Relaxed surfaces of Cr2MgC (P63/mmc)

Miller indices refer to the conventional cell with roughly a = 2.9 Å, c = 13.4 Å. A slab's termination, or an adsorbate's site, needn't be the most stable one. Unless it was free, the lattice is the bulk crystal's, which may come from another functional.

A (0001) slab (2 C, 4 Cr and 2 Mg atoms, net moment 0.6 μB), relaxed in r2SCAN with the first 3 atoms held:
8
Lattice="2.9982 0 0 -1.4991 2.5966 0 0 0 25.6388" pbc="T T F"
Mg 1.499 0.866 11.607
Cr 0 1.731 14.032
C 0 0 15.043
Cr 1.499 0.866 7.146
C 0 0 8.154
Cr 0 1.731 9.18
Cr 1.499 0.866 16.049
Mg 0 1.731 18.374

A (0001) slab (8 C, 16 Cr and 8 Mg atoms, net moment 2.2 μB), relaxed in r2SCAN:
32
Lattice="2.9982 0 0 0 10.3862 0 0 0 28.0633" pbc="T T F"
Mg 1.499 1.784 7.369
Mg 0 9.416 7.398
Cr 1.499 4.105 9.426
Cr 0 6.946 9.472
Cr 0 1.53 9.695
Cr 1.499 9.458 9.729
C 0 5.085 10.35
C 1.499 2.462 10.617
C 1.499 7.699 10.598
C 0 10.262 10.768
Cr 1.499 5.899 11.438
Cr 0 3.412 11.521
Cr 1.499 0.779 11.741
Cr 0 8.493 11.677
Mg 1.499 4.165 13.905
Mg 0 6.756 13.928
Mg 0 1.563 14.136
Mg 1.499 9.358 14.158
Cr 1.499 5.972 16.322
Cr 0 3.3 16.386
Cr 0 8.605 16.542
Cr 1.499 0.706 16.626
C 0 5.069 17.296
C 1.499 7.655 17.447
C 1.499 2.506 17.465
C 0 10.278 17.713
Cr 1.499 4.265 18.335
Cr 0 6.723 18.369
Cr 0 1.753 18.591
Cr 1.499 9.298 18.637
Mg 0 4.223 20.666
Mg 1.499 6.977 20.694
